Relaxed structures: R-3c LaAlO3(01-12) on Pnma Sb2S3(100)

3 cells of LaAlO3(01-12) on 2 of Sb2S3(100), with [2-201] along [010]; the film is strained by +1.6% and −1.0% in the plane and +0.0% along its normal. The learned potential PET-MAD placed the film on the substrate, for up to three pairs of terminations. DFT then relaxed up to 6 Å on each side of the interface, with the rest of the substrate held and the rest of the film rigid, and the same atoms of each slab alone.

The interface (30 Al, 30 La, 90 O, 48 S and 32 Sb atoms), relaxed in r2SCAN+rVV10:
230
Lattice="-7.6777 0 0 -3.8389 -11.2201 0 0 0 56" pbc="T T F"
S -10.566 -9.139 6.689
S -6.727 -9.139 6.689
Sb -8.645 -10.792 7.379
Sb -4.806 -10.792 7.379
S -8.645 -6.275 7.43
S -4.806 -6.275 7.43
S -6.722 -1.448 8.506
S -2.883 -1.448 8.506
Sb -6.726 -7.391 8.617
Sb -2.887 -7.391 8.617
Sb -8.642 -3.622 9.367
Sb -4.803 -3.622 9.367
S -8.642 -9.914 9.649
S -4.803 -9.914 9.649
S -6.724 -4.971 10.401
S -2.885 -4.971 10.401
Sb -6.729 -0.419 10.742
Sb -2.89 -0.419 10.742
S -4.805 -2.197 11.418
S -0.966 -2.197 11.418
S -6.718 -7.751 12.42
S -2.879 -7.751 12.42
Sb -8.637 -5.997 13.072
Sb -4.799 -5.997 13.072
S -8.637 -10.539 13.344
S -4.799 -10.539 13.344
S -6.718 -4.241 14.192
S -2.879 -4.241 14.192
Sb -10.557 -9.272 14.437
Sb -6.718 -9.272 14.437
Sb -4.799 -1.948 15.093
Sb -0.96 -1.948 15.093
S -8.637 -6.979 15.338
S -4.799 -6.979 15.338
S -6.718 -0.681 16.186
S -2.879 -0.681 16.186
Sb -6.718 -5.224 16.458
Sb -2.879 -5.224 16.458
S -8.637 -3.47 17.111
S -4.799 -3.47 17.111
S -10.557 -9.08 18.141
S -6.718 -9.08 18.141
Sb -8.637 -10.834 18.794
Sb -4.799 -10.834 18.794
S -8.637 -6.291 19.066
S -4.799 -6.291 19.066
S -6.718 -1.369 19.914
S -2.879 -1.369 19.914
Sb -6.718 -7.558 20.159
Sb -2.879 -7.558 20.159
Sb -8.637 -3.662 20.815
Sb -4.799 -3.662 20.815
S -8.637 -9.851 21.059
S -4.799 -9.851 21.059
S -6.718 -4.929 21.908
S -2.879 -4.929 21.908
Sb -6.718 -0.387 22.18
Sb -2.879 -0.387 22.18
S -4.799 -2.14 22.832
S -0.96 -2.14 22.832
S -6.533 -7.518 23.66
S -2.73 -7.3 24.094
S -8.819 -10.356 24.627
Sb -4.841 -5.95 24.662
S -4.735 -10.323 24.866
Sb -8.799 -5.473 25.373
Sb -6.615 -8.86 25.725
Sb -10.671 -8.948 25.994
S -2.911 -4.04 26.083
Sb -4.727 -0.972 26.287
S -4.909 -7.167 26.829
Sb -0.835 -1.577 27.049
S -7.24 -3.905 27.277
S -8.765 -6.976 27.443
S -6.889 -11.059 27.62
S -6.485 -0.347 27.922
Sb -1.591 -4.605 28.626
S -1.266 -2.051 29.461
S -4.723 -5.309 29.707
La -6.113 -2.8 30.139
O -8.099 -5.166 30.237
O -4.573 -8.925 30.303
La -2.983 -7.499 30.269
O -4.486 -1.35 30.409
La -6.593 -10.968 30.521
Sb -6.749 -6.779 30.467
O -8.555 -7.236 31.734
O -4.782 -10.921 32.127
Al -4.637 -9.056 32.147
O -6.591 -8.897 32.122
O -6.538 -5.593 32.131
Al -8.529 -5.163 32.135
Al -4.513 -5.218 32.181
O -2.667 -5.233 32.185
O -4.818 -3.403 32.183
O -6.56 -1.451 32.2
Al -4.575 -1.496 32.239
O -10.313 -9.022 32.285
O -4.471 -7.127 32.283
O -8.298 -10.793 32.367
Al -8.446 -8.972 32.393
O -8.307 -3.364 32.367
O -2.646 -1.546 32.376
Al -0.743 -1.522 32.369
La -10.361 -10.861 34.023
O -8.45 -5.455 34.024
La -2.688 -3.378 34.033
O -4.671 -9.114 34.068
O -8.368 -8.754 34.146
La -6.46 -7.117 34.125
La -2.72 -7.097 34.084
O -4.57 -5.152 34.084
La -6.496 -3.36 34.08
O -4.659 -1.605 34.107
La -6.492 -10.868 34.162
O -0.668 -1.37 34.168
O -8.523 -10.839 35.83
O -4.666 -7.119 35.844
O -8.527 -3.396 35.818
O -10.357 -8.898 35.913
O -6.507 -5.172 35.918
O -2.672 -1.422 35.93
Al -8.446 -8.974 36.004
Al -4.574 -8.992 35.991
Al -8.423 -5.252 35.973
Al -4.592 -5.239 35.994
Al -4.592 -1.495 35.991
Al -0.746 -1.52 36.007
O -4.505 -10.853 36.131
O -6.509 -9.066 36.071
O -8.344 -7.113 36.131
O -2.67 -5.325 36.071
O -4.505 -3.373 36.131
O -6.509 -1.585 36.071
La -10.344 -10.854 37.871
La -6.499 -10.858 37.878
O -8.509 -9.131 37.874
O -4.499 -8.844 37.874
La -6.505 -7.114 37.871
La -2.66 -7.117 37.878
O -4.67 -5.391 37.874
O -8.338 -5.104 37.874
La -6.499 -3.377 37.878
La -2.666 -3.374 37.871
O -0.831 -1.651 37.874
O -4.499 -1.364 37.874
O -4.659 -10.862 39.618
O -8.498 -7.122 39.618
O -4.659 -3.382 39.618
O -6.499 -8.912 39.678
O -2.66 -5.172 39.678
O -6.499 -1.432 39.678
O -10.34 -9.073 39.849
Al -8.419 -8.991 39.764
Al -4.58 -8.991 39.764
Al -8.419 -5.251 39.764
O -6.501 -5.333 39.849
Al -4.58 -5.251 39.764
O -2.662 -1.593 39.849
Al -4.58 -1.511 39.764
Al -0.741 -1.511 39.764
O -8.336 -10.86 39.909
O -4.497 -7.12 39.909
O -8.336 -3.38 39.909
La -6.498 -10.862 41.649
La -2.659 -7.122 41.649
La -6.498 -3.382 41.649
La -10.33 -10.865 41.656
O -4.663 -9.138 41.653
O -8.331 -8.851 41.653
La -6.491 -7.125 41.656
O -8.502 -5.398 41.653
O -4.492 -5.111 41.653
La -2.652 -3.385 41.656
O -4.663 -1.658 41.653
O -0.653 -1.371 41.653
O -8.491 -10.869 43.396
O -4.652 -7.129 43.396
O -8.491 -3.389 43.396
Al -8.412 -8.998 43.542
Al -4.572 -8.998 43.542
O -10.331 -8.919 43.456
Al -8.411 -5.258 43.542
Al -4.573 -5.258 43.542
O -6.492 -5.179 43.456
Al -4.572 -1.518 43.542
Al -0.734 -1.519 43.542
O -2.653 -1.439 43.456
O -6.494 -9.08 43.628
O -2.655 -5.34 43.628
O -6.494 -1.6 43.628
O -4.49 -10.867 43.688
O -8.329 -7.127 43.688
O -4.49 -3.387 43.688
La -6.486 -10.88 45.392
O -8.519 -9.156 45.364
La -2.647 -7.141 45.392
O -4.68 -5.416 45.364
La -6.486 -3.4 45.392
O -0.841 -1.676 45.364
La -10.348 -10.89 45.516
O -4.482 -8.853 45.488
La -6.509 -7.15 45.516
O -8.321 -5.113 45.488
La -2.67 -3.41 45.516
O -4.482 -1.373 45.488
Al -8.431 -9.028 47.129
Al -4.593 -5.288 47.129
Al -0.754 -1.548 47.129
O -4.63 -10.913 47.199
O -6.546 -9.021 47.215
O -8.469 -7.173 47.199
O -2.707 -5.281 47.215
O -4.63 -3.433 47.199
O -6.546 -1.541 47.215
O -10.264 -8.935 47.423
O -6.425 -5.195 47.423
O -2.586 -1.455 47.423
O -8.304 -10.801 47.508
Al -4.501 -8.944 47.453
O -4.465 -7.061 47.508
Al -8.339 -5.204 47.453
O -8.304 -3.321 47.508
Al -4.501 -1.464 47.453
La -6.309 -10.696 48.97
La -2.47 -6.956 48.97
La -6.309 -3.216 48.97
O -4.793 -9.241 49.241
O -8.632 -5.5 49.241
O -4.793 -1.76 49.241

The strained slab of R-3c LaAlO3(01-12) alone (30 Al, 30 La and 90 O atoms), relaxed in r2SCAN+rVV10:
150
Lattice="-7.6777 0 0 -3.8389 -11.2201 0 0 0 32" pbc="T T F"
O -4.449 -8.563 6.512
O -8.288 -4.823 6.512
O -4.449 -1.083 6.512
La -6.745 -10.825 6.796
La -2.906 -7.085 6.796
La -6.745 -3.345 6.796
O -4.785 -10.774 8.227
O -8.624 -7.034 8.227
O -4.785 -3.293 8.227
O -6.673 -8.9 8.328
Al -4.732 -8.872 8.294
O -2.834 -5.16 8.328
Al -8.57 -5.132 8.294
O -6.673 -1.42 8.328
Al -4.732 -1.392 8.294
O -10.393 -8.812 8.548
O -6.554 -5.072 8.548
O -2.715 -1.332 8.548
O -8.478 -10.657 8.573
Al -8.511 -8.806 8.627
O -4.639 -6.917 8.573
Al -4.672 -5.066 8.627
O -8.478 -3.177 8.573
Al -0.833 -1.326 8.627
La -10.429 -10.684 10.239
La -6.59 -6.944 10.239
La -2.751 -3.204 10.239
O -4.773 -8.988 10.262
O -8.612 -5.247 10.262
O -4.773 -1.508 10.262
La -6.612 -10.694 10.362
O -8.415 -8.661 10.393
La -2.773 -6.954 10.362
O -4.577 -4.92 10.393
La -6.612 -3.214 10.362
O -0.738 -1.18 10.393
O -8.605 -10.705 12.047
O -4.766 -6.965 12.047
O -8.605 -3.225 12.047
O -10.442 -8.758 12.129
O -6.603 -5.018 12.129
O -2.764 -1.278 12.129
Al -8.515 -8.827 12.239
Al -4.682 -8.834 12.201
Al -8.521 -5.093 12.201
Al -4.676 -5.087 12.239
Al -4.682 -1.353 12.201
Al -0.838 -1.346 12.239
O -6.599 -8.909 12.303
O -2.76 -5.169 12.303
O -6.599 -1.429 12.303
O -4.595 -10.696 12.363
O -8.434 -6.956 12.363
O -4.595 -3.216 12.363
La -10.434 -10.698 14.103
La -6.589 -10.701 14.11
O -8.6 -8.974 14.106
O -4.59 -8.687 14.106
La -6.596 -6.958 14.103
La -2.75 -6.961 14.11
O -4.761 -5.234 14.106
O -8.428 -4.947 14.106
La -6.589 -3.221 14.11
La -2.757 -3.217 14.103
O -0.922 -1.494 14.106
O -4.59 -1.207 14.106
O -4.75 -10.705 15.85
O -8.589 -6.965 15.85
O -4.75 -3.225 15.85
O -6.59 -8.755 15.909
O -2.751 -5.015 15.909
O -6.59 -1.275 15.909
Al -8.509 -8.834 15.996
Al -4.671 -8.835 15.996
Al -8.51 -5.095 15.996
Al -4.67 -5.094 15.996
Al -4.671 -1.354 15.996
Al -0.832 -1.354 15.996
O -8.427 -10.703 16.141
O -10.431 -8.916 16.081
O -4.588 -6.963 16.141
O -6.592 -5.176 16.081
O -8.427 -3.223 16.141
O -2.753 -1.436 16.081
La -10.421 -10.708 17.888
La -6.588 -10.705 17.881
O -4.753 -8.981 17.885
O -8.421 -8.694 17.885
La -6.582 -6.968 17.888
La -2.749 -6.965 17.881
O -8.592 -5.241 17.885
O -4.582 -4.954 17.885
La -6.588 -3.225 17.881
La -2.743 -3.228 17.888
O -4.753 -1.501 17.885
O -0.744 -1.214 17.885
O -8.582 -10.712 19.628
O -4.743 -6.972 19.628
O -8.582 -3.232 19.628
O -10.421 -8.762 19.688
O -6.582 -5.022 19.688
O -2.744 -1.282 19.688
Al -8.502 -8.842 19.774
Al -4.663 -8.841 19.774
Al -8.502 -5.101 19.774
Al -4.663 -5.102 19.774
Al -4.663 -1.361 19.774
Al -0.825 -1.362 19.774
O -4.581 -10.71 19.919
O -6.585 -8.923 19.86
O -8.42 -6.97 19.919
O -2.746 -5.183 19.86
O -4.581 -3.23 19.919
O -6.585 -1.443 19.86
La -6.577 -10.724 21.624
O -8.61 -8.999 21.596
La -2.738 -6.984 21.624
O -4.771 -5.259 21.596
La -6.577 -3.244 21.624
O -0.932 -1.519 21.596
La -10.439 -10.733 21.748
O -4.573 -8.697 21.72
La -6.6 -6.993 21.748
O -8.411 -4.956 21.72
La -2.761 -3.253 21.748
O -4.572 -1.216 21.72
O -4.721 -10.756 23.431
Al -8.522 -8.871 23.361
O -6.636 -8.864 23.447
O -8.56 -7.016 23.431
Al -4.683 -5.131 23.361
O -2.797 -5.124 23.447
O -4.721 -3.276 23.431
O -6.636 -1.384 23.447
Al -0.844 -1.391 23.361
O -8.395 -10.645 23.739
O -10.355 -8.778 23.655
Al -4.591 -8.787 23.685
O -4.556 -6.904 23.739
Al -8.43 -5.047 23.685
O -6.516 -5.038 23.655
O -8.395 -3.164 23.739
Al -4.591 -1.307 23.685
O -2.677 -1.298 23.655
La -6.4 -10.539 25.201
La -2.561 -6.799 25.201
La -6.4 -3.059 25.201
O -4.884 -9.084 25.473
O -8.723 -5.344 25.473
O -4.884 -1.603 25.473
